Relaxed structures: LaAgZn2

Films of LaAgZn2 were cut with (001) or (100) faces. Each has the bulk's composition, and bare surfaces. Indices refer to the conventional cell of the ordered crystal (Pnma). The in-plane lattice was held at the bulk's, and all atoms relaxed.

The (100) surface of LaAgZn2 (Pnma), 10.5 Å film, relaxed in r2SCAN:
24
Lattice="4.536 0 0 0 10.376 0 0 0 23.0234" pbc="T T F"
La 3.402 1.845 6.621
Zn 1.134 10.036 6.648
Zn 3.402 8.885 7.116
Ag 1.134 4.188 7.885
Ag 3.402 6.233 8.159
Zn 1.134 1.474 8.676
La 1.134 8.554 9.304
Zn 3.402 0.422 9.399
La 3.402 3.459 10.045
Zn 1.134 5.605 10.212
Zn 3.402 6.749 10.817
Ag 1.134 0.992 11.353
Ag 3.402 9.384 11.67
Zn 1.134 3.627 12.206
Zn 3.402 4.771 12.811
La 1.134 6.917 12.978
Zn 1.134 9.954 13.624
La 3.402 1.822 13.72
Zn 3.402 8.902 14.347
Ag 1.134 4.143 14.865
Ag 3.402 6.188 15.138
Zn 1.134 1.491 15.907
Zn 3.402 0.34 16.375
La 1.134 8.531 16.402

The (100) surface of LaAgZn2 (Pnma), 10.5 Å film, relaxed in PBEsol:
24
Lattice="4.4918 0 0 0 10.2119 0 0 0 23.0234" pbc="T T F"
La 3.369 1.863 6.692
Zn 1.123 9.898 6.718
Zn 3.369 8.732 7.2
Ag 1.123 4.109 7.916
Ag 3.369 6.104 8.207
Zn 1.123 1.468 8.713
La 1.123 8.418 9.347
Zn 3.369 0.405 9.432
La 3.369 3.4 10.063
Zn 1.123 5.503 10.21
Zn 3.369 6.647 10.831
Ag 1.123 0.975 11.341
Ag 3.369 9.237 11.682
Zn 1.123 3.565 12.192
Zn 3.369 4.709 12.813
La 1.123 6.812 12.961
Zn 1.123 9.807 13.592
La 3.369 1.794 13.676
Zn 3.369 8.744 14.31
Ag 1.123 4.108 14.817
Ag 3.369 6.102 15.108
Zn 1.123 1.48 15.824
Zn 3.369 0.314 16.306
La 1.123 8.349 16.331
